Relaxed crystal structures

Ca3Pd4Bi8 (Pbam), relaxed in r2SCAN+rVV10:
{"group": "Pbam", "cell": {"a": 10.841, "b": 17.048, "c": 4.173}, "sites": [["Ca", "2a", 0, 0, 0], ["Ca", "4g", 0.1415, 0.3005, 0], ["Pd", "4g", 0.072, 0.8243, 0], ["Pd", "4h", 0.0454, 0.4217, 0.5], ["Bi", "4g", 0.1287, 0.5379, 0], ["Bi", "4h", 0.1053, 0.1439, 0.5], ["Bi", "4h", 0.1106, 0.7137, 0.5], ["Bi", "4h", 0.1966, 0.9137, 0.5]]}

Pd32C (Pm-3m), no spin, relaxed in r2SCAN+rVV10:
{"group": "Pm-3m", "cell": {"a": 7.823}, "sites": [["C", "1a", 0, 0, 0], ["Pd", "6e", 0.2568, 0, 0], ["Pd", "12h", 0.2516, 0.5, 0], ["Pd", "6f", 0.2501, 0.5, 0.5], ["Pd", "8g", 0.2529, 0.2529, 0.2529]]}

Pd32B (Pm-3m), no spin, relaxed in r2SCAN+rVV10:
{"group": "Pm-3m", "cell": {"a": 7.825}, "sites": [["B", "1a", 0, 0, 0], ["Pd", "6e", 0.2611, 0, 0], ["Pd", "12h", 0.253, 0.5, 0], ["Pd", "6f", 0.2509, 0.5, 0.5], ["Pd", "8g", 0.2519, 0.2519, 0.2519]]}

Ca3Pd4Bi8 (Pbam), relaxed in revTPSS:
{"group": "Pbam", "cell": {"a": 10.791, "b": 17.051, "c": 4.152}, "sites": [["Ca", "2a", 0, 0, 0], ["Ca", "4g", 0.1432, 0.3009, 0], ["Pd", "4g", 0.0685, 0.8247, 0], ["Pd", "4h", 0.0464, 0.4228, 0.5], ["Bi", "4g", 0.1318, 0.5388, 0], ["Bi", "4h", 0.1089, 0.1424, 0.5], ["Bi", "4h", 0.1091, 0.7133, 0.5], ["Bi", "4h", 0.1942, 0.9142, 0.5]]}
